Relaxed crystal structures

PdTiTe2 (P21/c), relaxed in r2SCAN+rVV10:
{"group": "P2_1/c", "cell": {"a": 8.205, "b": 6.527, "c": 8.272, "beta": 116.16}, "sites": [["Pd", "4e", 0.1135, 0.1562, 0.0633], ["Ti", "4e", 0.0322, 0.5316, 0.8146], ["Te", "4e", 0.2218, 0.7277, 0.1591], ["Te", "4e", 0.3182, 0.2343, 0.405]]}

PdTiTe2 (P-3m1), relaxed in r2SCAN+rVV10:
{"group": "P-3m1", "cell": {"a": 3.966, "c": 6.404}, "sites": [["Ti", "1a", 0, 0, 0], ["Pd", "1b", 0, 0, 0.5], ["Te", "2d", "1/3", "2/3", 0.2514]]}

Co2PdTe6 (P-31m), relaxed in r2SCAN+rVV10:
{"group": "P-31m", "cell": {"a": 6.702, "c": 5.344}, "sites": [["Co", "2c", "1/3", "2/3", 0], ["Pd", "1a", 0, 0, 0], ["Te", "6k", 0.3501, 0, 0.2464]]}
